Relaxed surfaces of Au4HgSb12 (Im-3)

Miller indices refer to the conventional cell with roughly a = 9.8 Å. A slab's termination, or an adsorbate's site, needn't be the most stable one. Unless it was free, the lattice is the bulk crystal's, which may come from another functional.

A (110) slab (16 Au, 4 Hg and 48 Sb atoms), relaxed in r2SCAN with the first 30 atoms held:
68
Lattice="8.4896 0 0 -2.8299 16.0082 0 0 0 28.1435" pbc="T T F"
Sb 2.834 2.004 11.636
Sb 5.664 10.008 11.636
Sb 6.812 0.598 12.022
Sb 2.834 6.223 12.022
Sb 1.152 8.602 12.022
Sb 5.664 14.227 12.022
Au 4.245 0 13.047
Au 1.415 4.002 13.047
Hg 5.66 4.002 13.047
Au -1.415 8.004 13.047
Hg 0 12.006 13.047
Au 4.245 12.006 13.047
Sb -0.005 1.781 14.072
Sb 4.508 7.406 14.072
Sb 2.825 9.785 14.072
Sb -1.152 15.41 14.072
Sb -0.005 6 14.458
Sb 2.825 14.004 14.458
Sb 4.508 1.413 15.483
Sb 2.834 3.779 15.483
Sb -1.152 9.417 15.483
Sb 5.664 11.783 15.483
Au 7.075 2.001 16.513
Sb 6.812 4.817 16.507
Au 4.245 6.003 16.513
Sb 1.678 7.189 16.518
Au 1.415 10.005 16.513
Sb 1.152 12.821 16.507
Au -1.415 14.007 16.513
Sb 4.508 15.194 16.518
Sb 7.407 3.521 7.244
Sb 5.793 5.884 7.357
Sb 2.83 2.288 7.644
Sb 5.97 9.873 7.652
Sb 1.396 4.738 8.104
Sb -0.632 7.769 8.127
Sb 4.663 13.542 8.505
Sb 2.908 15.818 8.487
Sb 1.179 0.781 9.544
Sb 3.954 8.847 9.51
Au 7.067 1.99 9.603
Sb -0.979 11.266 9.646
Sb 4.565 3.293 9.701
Au -1.344 14.022 9.685
Au 4.359 6.073 9.753
Au 1.53 10.187 9.873
Sb 2.982 12.366 10.528
Sb 1.215 14.664 10.53
Sb 0.044 4.173 10.579
Sb 6.941 6.619 10.606
Sb 5.617 8.278 17.448
Sb 2.753 0.238 17.507
Sb 1.155 2.598 17.496
Sb 3.943 10.608 17.525
Sb -0.027 6.084 18.545
Sb 2.827 13.939 18.58
Sb -0.078 10.154 18.946
Sb 5.946 2.644 19.104
Au 4.998 12.499 19.146
Sb 4.105 4.874 19.157
Sb -0.919 12.823 19.18
Au 4.788 0.324 19.255
Au 1.544 4.224 19.704
Au 6.96 8.028 19.76
Hg 0.009 0.078 19.878
Hg 2.838 8.132 19.908
Sb 7.684 3.785 21.044
Sb 5.843 6.036 21.164

A (110) slab (8 Au, 2 Hg and 24 Sb atoms), relaxed in r2SCAN with the first 14 atoms held:
34
Lattice="8.4896 0 0 -2.8299 8.0041 0 0 0 27.7573" pbc="T T F"
Sb 2.825 2.221 11.636
Sb 4.508 4.6 11.636
Hg 0 0 12.661
Au 4.245 0 12.661
Au -1.415 4.002 12.661
Sb 1.152 3.404 13.686
Sb 2.834 5.783 13.686
Sb 5.664 1.998 14.072
Sb -1.678 5.415 15.096
Sb -0.005 7.781 15.096
Sb 7.338 0.815 16.121
Au 1.415 2.001 16.127
Sb 3.982 3.187 16.132
Au 4.245 6.003 16.127
Sb -0.292 6.21 7.284
Sb 3.785 1.414 8.104
Sb 5.588 3.965 8.104
Sb 1.524 4.925 9.084
Au 1.361 2.118 9.297
Au 4.116 6.015 9.297
Sb -1.916 7.358 9.294
Sb 5.553 0.285 10.1
Sb 7.242 2.674 10.1
Sb -0.083 6.062 11.264
Sb 0.043 4.234 17.081
Sb 1.682 6.552 17.081
Sb 5.649 2.009 18.17
Sb 1.54 0.702 18.734
Sb 5.511 6.318 18.734
Au 4.131 0.082 19.324
Au 6.959 4.082 19.324
Hg 2.71 4.087 19.616
Sb -0.286 1.973 20.588
Sb 3.704 7.617 20.588

A (310) slab (16 Au, 4 Hg and 48 Sb atoms), relaxed in r2SCAN:
68
Lattice="9.803 0 0 -4.9015 15.4998 0 0 0 26.6799" pbc="T T F"
Sb -0.007 12.102 8.113
Sb 1.46 1.382 8.24
Sb 5.256 7.084 8.202
Sb 8.353 1.487 8.292
Au 2.779 6.157 8.271
Sb -3.474 13.418 8.53
Sb 3.457 13.427 8.493
Hg 4.865 3.065 8.627
Sb -1.51 8.31 8.814
Sb 1.404 8.41 8.85
Sb 8.263 4.284 9.015
Au -2.407 10.931 9
Au 2.424 10.97 8.998
Sb -0.016 14.752 9.006
Sb 1.324 4.128 9.145
Sb 4.911 9.804 9.218
Au 2.434 15.316 10.339
Au -2.472 15.325 10.374
Sb 4.938 5.98 10.846
Sb -0.038 0.552 11.507
Sb -1.478 7.303 11.529
Sb 1.434 7.301 11.542
Sb -1.44 11.075 11.548
Au 7.332 4.619 11.622
Sb 1.434 11.081 11.55
Au 2.396 4.594 11.676
Sb 6.347 1.949 11.925
Sb 3.429 1.957 11.933
Hg 4.893 12.405 11.913
Sb 4.893 8.719 11.988
Sb -0.067 3.343 12.324
Sb -1.47 13.806 12.444
Sb 1.436 13.819 12.449
Au -2.467 9.311 13.342
Au 2.434 9.289 13.338
Sb 3.431 4.794 14.236
Sb 6.337 4.781 14.231
Sb 4.835 15.257 14.356
Sb 3.429 1.143 14.747
Sb -0.008 9.881 14.692
Sb 6.347 1.151 14.754
Hg -0.009 6.195 14.767
Au -2.505 14.006 15.003
Sb 3.461 7.524 15.131
Sb 6.335 7.519 15.13
Sb -3.468 11.298 15.137
Au 2.431 13.981 15.058
Sb -0.038 2.548 15.173
Sb 3.423 11.297 15.151
Sb 0.037 12.619 15.834
Au 2.429 3.275 16.306
Au 7.336 3.284 16.341
Sb 0.01 8.796 17.462
Sb -3.577 14.472 17.534
Sb 4.886 3.848 17.674
Au 7.326 7.63 17.682
Au 2.495 7.668 17.68
Sb 3.361 14.315 17.665
Sb 6.306 10.19 17.83
Sb 3.391 10.29 17.866
Hg 4.865 0.035 18.053
Sb 1.428 5.182 18.15
Sb -1.445 5.173 18.187
Sb 8.353 1.613 18.388
Sb 1.46 1.718 18.44
Au -2.122 12.443 18.409
Sb 0.354 11.516 18.477
Sb 4.895 6.497 18.567

A (100) slab (12 Au, 3 Hg and 36 Sb atoms), relaxed in r2SCAN with the first 17 atoms held:
51
Lattice="9.803 0 0 0 9.803 0 0 0 27.5353" pbc="T T F"
Sb 3.444 0 12.041
Sb 6.358 0 12.041
Sb 4.901 3.452 12.049
Sb 4.901 6.351 12.049
Au 2.451 2.451 13.043
Au 7.352 2.451 13.043
Au 2.451 7.352 13.043
Au 7.352 7.352 13.043
Sb 0 1.449 14.037
Sb 1.457 4.901 14.045
Sb 8.346 4.901 14.045
Sb 0 8.354 14.037
Sb 3.452 1.457 15.494
Sb 6.351 1.457 15.494
Hg 4.901 4.901 15.494
Sb 3.452 8.346 15.494
Sb 6.351 8.346 15.494
Sb 1.408 4.901 7.143
Sb 8.395 4.901 7.143
Sb 0 1.441 7.259
Sb 0 8.362 7.259
Au 2.323 2.467 8.344
Au 7.48 2.467 8.344
Au 2.323 7.336 8.344
Au 7.48 7.336 8.344
Sb 3.407 0 9.049
Sb 6.396 0 9.049
Sb 4.901 3.436 9.057
Sb 4.901 6.367 9.057
Hg 0 0 10.647
Sb 1.441 3.46 10.73
Sb 8.362 3.46 10.73
Sb 1.441 6.343 10.73
Sb 8.362 6.343 10.73
Sb 0 1.443 16.979
Sb 0 8.36 16.979
Sb 1.482 4.901 17.051
Sb 8.321 4.901 17.051
Au 2.513 2.438 17.868
Au 7.29 2.438 17.868
Au 2.513 7.365 17.868
Au 7.29 7.365 17.868
Sb 3.501 0 18.985
Sb 6.302 0 18.985
Sb 4.901 3.475 19.044
Sb 4.901 6.328 19.044
Hg 0 0 20.319
Sb 1.45 3.453 20.267
Sb 8.353 3.453 20.267
Sb 1.45 6.35 20.267
Sb 8.353 6.35 20.267

A (211) slab (12 Au, 3 Hg and 36 Sb atoms), relaxed in r2SCAN with the first 21 atoms held:
51
Lattice="8.4896 0 0 0 13.8635 0 0 0 26.0632" pbc="T T F"
Sb 5.655 4.496 10.919
Au 7.075 0 11.142
Hg 2.83 6.932 11.142
Au 7.075 6.932 11.142
Sb 0.005 9.367 11.365
Sb 4.508 1.025 11.74
Sb 1.678 3.471 11.957
Sb 6.812 11.428 12.555
Sb 2.834 12.839 12.923
Sb 8.485 1.411 13.146
Au 4.245 3.466 13.143
Sb 0.005 5.521 13.14
Au 4.245 10.398 13.143
Sb 5.655 7.956 13.363
Sb 1.678 9.367 13.731
Sb 6.812 3.46 14.329
Sb 3.982 5.907 14.546
Sb 8.485 11.428 14.921
Au 1.415 0 15.144
Hg 5.66 0 15.144
Au 1.415 6.932 15.144
Sb 5.881 2.997 7.123
Hg 8.312 0.006 7.291
Sb 1.423 8.17 7.638
Sb 7.575 10.467 7.847
Au 5.088 0.624 7.903
Au 3.802 7.125 8.051
Sb 3.906 4.534 8.561
Sb 8.452 6.031 8.801
Sb 5.89 8.408 9.061
Sb 5.783 12.295 9.22
Sb 2.79 1.134 9.302
Au 1.421 3.634 9.266
Au 1.452 10.417 9.289
Sb 7.375 2.525 9.547
Sb 4.019 10.303 10.304
Sb 1.177 12.888 10.509
Sb 2.931 2.388 15.412
Sb 7.237 7.923 15.791
Sb 4.29 10.431 15.991
Sb 1.197 4.445 16.608
Au 6.895 10.435 16.88
Au 7.05 3.202 17.033
Sb 5.527 5.62 17.025
Sb 2.641 8.373 17.183
Sb 2.658 12.554 17.278
Sb 8.487 0.843 17.49
Sb 4.555 2.372 17.851
Sb 6.377 12.908 17.916
Sb 0.886 10.428 18.154
Sb 3.2 4.799 18.64

A (321) slab (16 Au, 4 Hg and 48 Sb atoms), relaxed in r2SCAN with the first 23 atoms held:
68
Lattice="8.4896 0 0 -2.8299 21.1768 0 0 0 24.6222" pbc="T T F"
Sb 1.678 7.953 10.389
Sb 3.982 4.401 10.535
Sb 2.834 0.837 10.685
Sb -0.005 13.864 10.93
Au 1.415 5.294 11.315
Au 4.245 15.883 11.315
Sb 0.005 17.901 11.701
Sb -0.005 9.751 11.946
Sb 7.338 6.187 12.096
Sb 1.152 2.636 12.242
Sb 5.655 20.251 12.38
Sb -1.678 15.653 12.479
Au 7.075 1.513 12.625
Au 1.415 12.101 12.625
Hg 5.66 12.101 12.625
Sb 4.508 8.549 12.771
Sb 5.664 3.951 12.871
Sb 4.508 0.39 13.009
Sb 3.982 18.015 13.155
Sb 2.834 14.451 13.305
Sb 2.825 6.301 13.55
Au 7.075 8.319 13.935
Au 1.415 18.908 13.935
Sb 2.861 14.306 7.137
Sb -1.698 14.911 7.091
Sb 1.924 2.201 7.46
Hg 2.703 5.84 7.514
Sb 2.706 9.414 7.61
Sb -0.096 8.625 7.683
Au 0.724 15.889 7.819
Sb 1.278 12.016 7.913
Sb -0.919 18.094 7.879
Sb -2.626 21.127 8.236
Sb 5.112 16.851 8.428
Au -0.211 6.194 8.698
Au -1.413 12.775 8.771
Au 4.258 2.236 8.855
Sb 0.254 3.637 9.265
Sb 4.566 13.778 9.452
Sb 6.797 10.196 9.593
Sb 5.634 6.648 9.728
Sb 6.765 1.616 9.76
Hg 2.9 19.484 9.879
Au 4.197 9.114 10.075
Au -1.316 19.623 10.139
Sb 2.843 11.568 10.312
Sb 1.738 16.121 10.262
Sb 2.708 10.235 14.228
Sb -1.241 19.723 14.758
Sb 3.245 2.272 14.857
Au -1.2 14.756 14.961
Sb 1.159 16.128 15.033
Sb 0.099 12.404 15.115
Hg 0.146 4.472 15.249
Au 4.515 4.85 15.176
Sb 6.955 1.105 15.428
Sb 1.375 8.02 15.42
Sb 4.763 13.896 15.534
Au 1.066 1.034 15.615
Sb 5.134 17.901 15.747
Sb 6.907 10.193 15.998
Sb 5.898 6.986 16.106
Au 4.381 11.289 16.137
Sb 2.927 19.746 16.138
Sb 5.163 2.797 16.898
Sb 3.819 8.718 17.04
Sb 2.808 15.171 17.227
Sb 2.034 12.395 17.256
